Relaxed structures: amorphous La92Ba8 oxide

A learned potential made each cell by melting and quenching, and DFT then relaxed it at 0 K.

A cell of the glass, with its volume free (Ba3La38O60), relaxed in r2SCAN+rVV10:
101
Lattice="12.1643 0 0 0 12.1643 0 0 0 12.1643" pbc="T T T"
La 7.764 6.742 0.063
O 4.468 7.479 0.116
O 9.944 7.839 0.103
La 5.539 9.603 0.269
O 2.88 5.07 0.373
O 9.624 11.648 0.428
O 0.115 5.82 0.571
La 7.327 0.703 0.799
O 1.866 1.901 0.943
O 3.622 10.691 0.969
O 5.273 1.836 1.111
La 9.712 3.579 1.158
La 11.855 0.367 1.439
O 6.456 5.244 1.608
O 7.229 8.426 1.669
La 1.391 4.074 1.859
O 11.47 9.634 1.851
La 3.416 0.652 2.059
La 11.231 7.33 2.146
La 9.059 10.032 2.136
La 4.393 6.222 2.248
O 9.448 5.742 2.316
O 8.154 2.348 2.372
O 2.204 7.132 2.525
O 11.395 2.526 2.553
O 7.486 11.584 2.898
O 3.661 4.142 2.997
La 5.99 3.16 3.088
O 1.401 11.874 3.211
O 10.457 11.714 3.409
La 7.704 6.58 3.503
Ba 3.404 9.459 3.636
O 4.368 1.502 4.04
O 5.318 7.643 3.968
O 9.295 8.397 3.96
La 8.817 1.005 4.206
O 1.124 4.179 4.192
O 12.027 7.833 4.349
La 12.068 10.439 4.296
La 11.873 2.308 4.744
O 6.253 4.939 4.674
O 6.991 2.236 5.036
La 1.6 6.485 4.994
La 3.088 3.153 5.222
Ba 7.175 9.548 5.229
O 4.741 10.594 5.424
O 9.903 3.036 5.674
La 5.631 0.511 5.841
O 11.795 0.19 6.006
La 5.151 6.617 5.997
La 10.383 7.598 5.991
O 3.061 8.124 6.003
O 8.101 11.8 6.002
O 7.963 6.555 6.1
O 3.362 5.151 6.312
La 7.756 3.957 6.359
O 11.505 9.505 6.604
O 1.06 2.84 6.724
O 3.621 1.454 6.947
O 0.355 6.42 6.996
O 8.714 9.161 7.242
La 9.968 11.195 7.264
La 4.022 9.822 7.516
La 1.391 0.555 7.612
O 5.77 8.111 7.781
La 10.997 3.345 7.906
O 6.306 3.166 8.073
O 5.534 11.698 8.087
La 2.105 4.891 8.356
O 9.246 5.085 8.381
La 0.691 8.356 8.382
O 1.897 10.399 8.368
La 8.253 7.287 8.478
O 9.249 2.168 8.717
La 4.641 1.661 8.947
O 11.992 1.429 9.042
O 10.604 7.836 9.212
La 7.08 10.485 9.362
O 2.523 6.852 9.533
O 9.482 10.987 9.546
O 0.218 4.337 9.615
O 3.255 3.425 9.731
O 2.66 0.654 9.807
La 7.893 3.743 9.833
La 4.892 7.288 9.896
O 4.403 9.585 10.124
O 6.494 5.645 10.349
La 10.098 0.927 10.54
O 7.108 8.423 10.526
La 11.058 6.02 10.648
La 1.226 2.323 10.798
O 0.782 8.786 10.828
La 2.32 10.77 10.832
La 10.813 9.731 11.253
O 6.56 11.382 11.326
O 9.217 5.04 11.418
O 0.214 11.683 11.445
O 8.323 2.259 11.589
Ba 4.847 3.914 11.778
O 11.318 2.333 11.968
La 2.042 7.151 12.105

A cell of the glass, with its volume free (Ba3La38O60), relaxed in r2SCAN+rVV10:
101
Lattice="12.2601 0 0 0 12.2601 0 0 0 12.2601" pbc="T T T"
O 8.52 8.668 0.073
O 11.242 5.485 0.26
O 3.061 10.985 0.285
O 1.877 5.086 0.541
O 8.099 5.706 0.492
O 4.91 5.038 0.551
O 11.232 8.308 0.669
O 4.875 8.475 0.699
O 1.904 7.971 1.095
La 10.037 10.7 1.08
O 6.499 2.486 1.241
O 2.855 1.889 1.445
O 7.573 11.978 1.43
La 6.767 9.764 1.478
O 0.141 10.727 1.622
La 4.947 0.782 1.657
La 0.362 6.407 1.926
La 9.328 7.26 1.892
O 9.439 3.122 1.977
La 3.286 4.072 2.154
La 6.838 4.588 2.214
Ba 11.943 2.579 2.274
La 3.116 9.555 2.269
O 10.403 0.315 2.602
O 8.903 9.436 2.762
O 5.061 10.948 2.755
La 8.401 1.373 2.967
O 1.516 4.812 3.431
O 10.656 6.102 3.373
O 7.599 6.656 3.567
O 4.957 4.885 3.674
La 12.037 11.273 3.789
O 4.83 1.52 3.943
O 3.358 7.883 4.14
O 7.628 3.454 4.197
O 2.161 10.849 4.23
O 0.508 1.219 4.443
La 5.569 6.987 4.802
O 8.212 11.643 4.837
La 2.774 0.743 4.862
La 5.951 11.613 4.933
La 9.123 5.323 4.984
La 8.694 9.309 5.129
O 6.219 9.239 5.196
O 11.034 9.851 5.238
La 5.717 3.314 5.498
La 2.182 5.798 5.474
La 3.186 9.426 5.928
La 12.037 2.263 6.389
O 6.656 5.436 6.424
O 4.077 11.585 6.438
O 6.469 1.257 6.498
O 10.159 3.722 6.506
O 3.79 4.474 6.484
O 9.945 6.965 6.525
O 0.689 7.03 6.816
O 3.768 7.336 6.938
O 2.042 1.422 6.96
O 0.885 4.192 6.982
Ba 8.886 0.297 7.082
La 11.344 8.908 7.264
O 9.183 10.044 7.433
O 1.48 9.679 7.543
La 11.334 5.487 7.739
O 11.496 0.684 7.999
La 2.738 3.341 8.283
La 5.133 5.898 8.278
La 5.268 0.625 8.389
La 1.474 11.814 8.37
Ba 8.21 3.879 8.505
O 5.051 2.948 8.783
La 2.041 7.471 8.758
O 7.283 12.001 9.064
O 3.421 11.828 9.555
O 2.972 5.346 9.663
O 0.151 6.433 9.706
O 8.491 7.593 9.725
La 8.676 9.915 9.695
O 10.483 4.294 9.784
O 11.047 9.203 9.813
O 1.417 2.308 9.989
O 6.584 5.202 9.979
O 4.9 7.666 9.976
La 11.213 1.067 10.339
O 7.916 2.593 10.705
O 2.363 8.682 10.661
O 0.626 11.824 10.656
La 4.378 9.968 10.822
La 10.492 7.24 10.902
La 0.552 4.389 10.968
La 5.652 3.433 11.165
O 9.623 11.777 11.229
La 6.87 7.161 11.255
La 7.392 0.405 11.401
O 4.983 1.123 11.396
O 6.562 10.376 11.424
La 2.497 0.802 11.547
La 3.429 6.765 11.944
La 0.684 9.675 11.854
O 11.584 2.547 12.024
La 9.489 3.859 12.066

A cell of the glass, with its volume free (Ba4La38O61), relaxed in r2SCAN+rVV10:
103
Lattice="12.3776 0 0 0 12.3776 0 0 0 12.3776" pbc="T T T"
O 6.502 2.622 0.085
La 6.12 6.926 0.055
O 11.753 9.37 0.219
La 11.651 6.945 0.452
La 1.456 10.534 0.489
O 0.369 0.313 0.841
O 9.451 2.135 0.839
O 9.494 11.534 0.833
O 3.848 2.32 1.188
Ba 11.721 3.008 1.245
La 5.137 10.24 1.154
La 9.12 9.264 1.278
O 7.454 5.207 1.391
La 7.748 0.716 1.469
La 2.779 7.07 1.555
O 6.852 8.567 1.742
O 4.796 6.126 1.927
La 5.667 3.86 1.976
O 3.379 11.673 1.998
O 1.686 3.845 2.182
O 10.309 7.531 2.211
La 2.025 1.198 2.383
La 11.165 11.887 2.554
O 0.734 6.91 2.658
O 3.835 8.816 2.74
O 6.385 11.513 2.768
O 0.806 10.374 2.873
O 6.664 2.248 3.233
O 10.861 4.207 3.441
O 9.12 0.351 3.509
O 10.071 10.021 3.519
O 12.152 1.481 3.631
Ba 8.99 5.908 3.582
La 5.698 7.72 3.757
La 0.568 4.965 3.896
La 11.915 8.572 3.903
La 5.064 0.735 4.123
La 2.775 10.278 4.212
La 9.639 2.391 4.388
La 8.003 10.873 4.383
O 2.545 0.364 4.543
O 5.058 5.97 5.065
O 7.519 8.495 5.057
O 10.96 6.993 5.312
O 8.388 3.96 5.528
O 4.527 8.917 5.494
O 1.546 8.687 5.626
O 4.703 2.351 5.725
O 5.866 11.743 5.748
La 0.619 1.074 5.823
O 1.525 5.423 5.99
La 6.035 4.112 6.079
O 12.307 11.433 6.238
La 3.382 7.083 6.43
O 10.375 1.597 6.493
La 9.223 8.278 6.629
O 8.606 10.62 6.602
La 6.094 9.789 7.023
La 11.952 6.46 7.378
La 10.321 11.779 7.595
O 1.836 1.783 7.728
La 9.396 3.599 7.731
La 2.177 4.008 7.722
La 1.168 9.985 7.673
Ba 4.637 0.843 7.759
O 11.774 4.202 7.835
O 4.304 5.023 7.805
O 9.589 6.094 7.809
O 11.184 9.064 7.862
O 6.927 3.456 8.176
O 3.437 8.359 8.387
O 2.767 11.496 8.412
O 7.721 8.536 8.5
O 1.37 5.732 9.01
O 5.717 11.048 8.957
O 12.173 11.807 9.329
La 5.448 4.339 9.706
O 9.455 11.338 9.744
La 1.598 0.743 9.805
La 8.818 6.929 9.813
O 1.231 9.27 10.029
La 3.839 10.085 10.028
O 9.849 3.218 10.054
O 3.888 2.544 10.214
La 11.83 4.549 10.239
O 11.234 7.012 10.264
La 11.237 9.493 10.27
La 2.397 7.205 10.353
La 7.456 10.378 10.432
O 7.181 5.596 10.776
O 0.843 2.837 11.085
Ba 10.55 0.671 11.246
O 3.009 11.875 11.349
O 4.137 5.647 11.394
O 8.943 8.663 11.385
O 5.675 9.035 11.382
La 4.777 1.087 11.853
La 8.512 3.918 12.027
O 1.311 5.915 12.113
La 2.588 3.932 12.175
O 6.419 11.826 12.155
O 10.613 4.95 12.308
O 2.957 8.748 12.347

A cell of the glass, with its volume free (Ba3La38O60), relaxed in r2SCAN+rVV10:
101
Lattice="12.2859 0 0 0 12.2859 0 0 0 12.2859" pbc="T T T"
La 9.38 11.689 0.028
O 1.496 4.261 0.075
O 7.348 0.564 0.398
O 10.843 5.608 0.492
O 6.019 3.373 0.646
O 5.439 8.437 0.725
O 8.264 9.707 0.698
O 9.585 2.654 0.818
O 2.36 9.158 0.97
Ba 6.47 5.801 1.439
La 9.493 7.591 1.475
O 4.813 11.645 1.534
La 0.155 9.757 1.619
O 12.235 2.689 1.841
O 1.266 11.949 1.775
O 3.796 4.989 2.113
O 1.166 6.702 2.079
La 3.411 7.382 2.199
La 6.405 9.843 2.238
O 10.658 11.354 2.158
La 10.165 3.974 2.599
La 1.499 4.32 2.552
Ba 6.334 1.315 2.76
O 8.599 5.656 2.819
O 10.992 8.477 2.973
La 3.054 11.099 3.086
La 11.985 0.741 3.246
O 7.997 8.504 3.36
O 4.468 9.195 3.629
O 1.296 9.51 3.883
O 11.885 5.047 4.001
La 9.594 10.154 4.021
O 7.711 11.842 4.154
La 0.303 7.365 4.298
O 4.651 0.101 4.387
O 10.35 2.427 4.387
O 2.721 6.714 4.427
O 1.483 0.056 4.654
O 1.852 3.158 4.711
Ba 8.792 6.678 5.131
O 10.94 11.772 5.137
La 3.162 1.252 5.741
La 3.251 4.876 5.738
La 9.205 0.917 5.827
La 12.027 3.544 5.821
La 3.532 8.513 5.795
O 10.264 8.671 5.835
La 6.123 11.105 5.809
O 4.624 3.098 6.032
La 0.569 10.56 6.045
O 5.948 8.868 6.43
O 1.132 8.154 6.498
O 2.967 10.7 6.711
O 10.675 5.272 6.884
O 4.124 6.597 7.144
O 8.278 11.314 7.068
O 10.806 2.12 7.348
O 1.49 4.644 7.336
O 5.368 0.265 7.522
O 7.856 1.997 7.486
O 7.155 4.893 7.623
La 0.086 6.575 7.941
La 6.372 7.125 7.865
La 5.719 2.96 8.028
La 9.584 9.472 7.971
O 2.481 1.37 8.06
La 9.2 3.822 8.089
O 11.685 10.818 8.228
La 3.555 11.68 8.707
O 8.245 7.787 9.072
O 11.079 8.029 9.148
La 7.377 12.283 9.077
La 11.098 0.616 9.189
La 1.87 3.214 9.265
La 3.386 6.484 9.416
O 3.969 4.232 9.581
O 5.185 7.867 9.754
O 0.08 5.344 10.024
O 6.222 1.814 10.086
O 1.816 8.069 10.072
O 8.699 10.539 10.089
La 0.131 9.68 10.225
O 9.196 1.107 10.298
O 9.427 4.233 10.339
O 0.237 1.99 10.363
O 5.418 10.946 10.364
La 9.868 6.514 10.54
O 2.287 11.068 10.671
La 7.169 8.904 10.985
O 11.647 11.642 11.33
O 3.229 1.844 11.455
La 3.717 9.183 11.453
La 7.888 2.742 11.597
La 5.155 0.485 11.817
La 11.459 3.55 11.817
O 3.369 6.5 11.839
La 1.363 0.551 11.96
La 0.882 6.593 12.015
O 8.084 6.923 11.955
La 3.864 4.08 12.141
O 11.444 8.441 12.124

A cell of the glass, with its volume free (Ba3La38O60), relaxed in r2SCAN+rVV10:
101
Lattice="12.3812 0 0 0 12.3812 0 0 0 12.3812" pbc="T T T"
O 9.213 10.917 0.11
La 5.018 1.835 0.21
O 7.251 2.125 0.336
La 1.461 9.519 0.378
O 9.868 4.814 0.586
O 6.058 8.184 0.737
La 5.737 5.881 0.919
O 10.808 1.594 1.012
La 2.443 3.781 1.206
La 10.346 9.542 1.433
O 3.553 9.84 1.5
Ba 11.839 6.24 1.713
O 5.928 11.602 1.651
O 1.298 11.758 2.102
Ba 8.671 3.148 2.235
O 3.72 5.347 2.33
O 0.299 8.588 2.256
O 4.04 2.134 2.365
O 0.465 3.623 2.406
La 3.54 12.057 2.411
La 6.388 9.484 2.657
O 6.705 5.051 2.826
La 11.802 0.809 2.945
O 8.607 8.854 2.87
O 10.837 11.082 3.238
La 5.172 3.673 3.906
La 3.059 6.95 3.871
La 0.793 10.22 3.973
O 10.566 2.517 4.088
O 5.079 8.095 4.083
O 7.265 2.208 4.351
O 3.931 11.729 4.645
La 0.081 3.914 4.731
La 9.331 9.766 4.912
La 6.161 0.349 5.034
O 6.75 10.423 4.988
O 0.732 12.338 5.122
O 4.356 5.503 5.235
O 1.254 5.956 5.189
La 6.665 6.694 5.299
O 2.303 8.812 5.281
O 11.614 9.491 5.554
O 4.611 2.23 5.807
La 9.17 2.764 5.886
La 4.446 9.677 5.86
O 7.389 4.701 6.192
O 8.557 7.862 6.151
O 1.472 3.026 6.302
La 2.578 0.898 6.417
O 10.976 4.182 6.512
La 0.334 7.798 6.683
La 2.768 5.023 6.977
O 9.218 10.825 7.004
La 11.737 11.52 7.1
O 6.731 0.738 7.235
O 10.503 1.279 7.156
O 5.783 8.013 7.246
La 6.132 3.149 7.467
Ba 9.439 5.808 7.759
O 3.869 10.952 7.757
La 7.671 9.314 7.96
O 0.895 0.634 8.081
O 2.036 6.972 8.103
O 0.532 9.713 8.201
La 12.133 2.722 8.25
O 8.33 3.009 8.37
O 4.724 4.833 8.449
La 8.792 0.326 8.495
O 11.401 7.256 8.644
O 3.38 1.494 8.826
La 5.24 0.011 9.04
O 1.591 4.216 9.005
La 2.654 9.133 9.088
La 5.853 6.705 9.425
O 8.113 7.542 9.377
O 10.753 11.416 9.388
O 7.191 11.102 9.613
O 5.861 2.375 9.949
La 0.577 6.08 10.023
La 11.39 9.244 10.015
La 3.598 3.483 10.073
O 10.754 4.703 10.205
La 1.838 0.409 10.261
O 4.504 8.228 10.327
O 12.239 1.793 10.529
O 8.891 1.061 10.718
La 7.893 3.193 10.68
O 1.106 8.254 10.749
O 2.706 10.64 10.933
O 7.048 5.481 11.197
La 9.292 6.331 11.269
O 5.087 12.203 11.363
La 10.866 0.08 11.529
O 2.676 1.992 11.804
La 4.833 9.856 11.939
O 11.99 10.525 11.992
La 7.447 12.101 12.031
La 11.602 3.434 12.116
O 4.462 4.172 12.181
O 0.908 5.116 12.241
O 10.73 7.78 12.183

A cell of the glass, with its volume free (Ba4La38O61), relaxed in r2SCAN+rVV10:
103
Lattice="12.436 0 0 0 12.436 0 0 0 12.436" pbc="T T T"
La 1.166 6.584 0.005
La 8.648 1.174 0.446
La 2.188 2.814 0.372
O 2.869 8.215 0.361
O 5.868 7.41 0.536
Ba 5.555 3.825 0.637
La 12.163 0.031 0.958
O 2.953 5.176 1.018
La 6.641 9.831 1.029
O 2.159 0.354 1.119
O 8.611 8.517 1.141
O 6.884 12.149 1.087
Ba 10.829 4.104 1.284
La 2.76 10.513 1.283
La 7.775 6.4 1.475
La 10.894 8.245 1.809
O 10.452 1.446 1.85
O 12.258 10.155 1.907
O 7.459 2.686 1.958
La 4.079 7.082 2.109
O 4.262 2.389 2.187
O 0.876 2.65 2.246
O 0.114 6.491 2.276
La 5.945 1.038 2.846
O 9.601 6.263 2.774
O 4.227 11.835 3.035
O 6.088 5.734 3.057
O 5.885 9.083 3.081
La 1.262 4.621 3.305
O 0.292 0.123 3.392
La 2.447 1.066 3.446
O 2.605 9.196 3.469
O 11.153 3.96 3.773
O 3.177 5.833 3.922
La 11.113 1.662 4.086
Ba 8.175 3.883 4.21
La 0.507 10.432 4.189
La 4.407 10.228 4.647
O 2.626 3.062 4.718
La 10.931 6.188 4.736
La 6.775 7.558 4.723
La 4.716 4.216 4.839
O 6.143 2.195 4.937
La 2.05 7.468 5.165
O 12.118 8.373 5.217
O 4.497 7.921 5.41
O 2.402 11.64 5.544
O 9.172 1.882 5.575
O 0.696 5.546 5.618
O 9.128 7.699 5.617
O 11.408 11.222 5.795
O 6.509 5.524 6.016
O 12.237 2.16 6.13
O 9.606 4.938 6.192
O 5.786 11.338 6.539
La 7.218 0.973 6.66
La 10.356 9.384 6.713
La 1.559 3.57 6.771
O 6.746 8.113 7.039
O 3.779 4.511 7.12
La 0.253 0.091 7.202
La 10.309 3.046 7.317
La 8.316 6.333 7.436
O 2.428 7.455 7.429
La 4.668 6.806 7.478
La 3.815 12.262 7.462
O 8.968 10.826 8.01
O 5.402 1.482 8.077
O 2.335 1.579 8.165
O 8.456 1.973 8.436
La 0.485 6.714 8.358
O 0.19 4.398 8.536
La 6.811 9.881 8.537
O 10.897 7.919 8.571
O 11.313 1.234 8.788
O 0.896 11.126 8.869
La 4.287 3.125 9.034
O 9.583 4.914 9.147
O 4.941 8.308 9.379
La 9.375 0.029 9.647
O 5.791 4.917 9.588
O 3.938 11.434 9.604
O 7.921 7.845 9.679
La 7.885 3.563 10.152
O 7.22 11.533 10.231
O 1.275 7.677 10.285
La 1.89 0.224 10.378
La 11.763 3.102 10.353
La 9.777 6.82 10.527
La 3.104 9.268 10.518
Ba 11.866 9.802 10.615
La 6.131 6.882 10.759
O 3.64 1.994 11.023
La 5.45 0.082 11.238
O 9.691 2.738 11.397
O 6.75 2.069 11.499
O 0.504 1.584 11.601
O 8.03 5.583 11.711
O 1.519 10.736 11.672
O 10.363 11.955 11.71
O 0.362 4.426 11.972
O 11.292 7.55 12.136
O 4.649 10.461 12.285
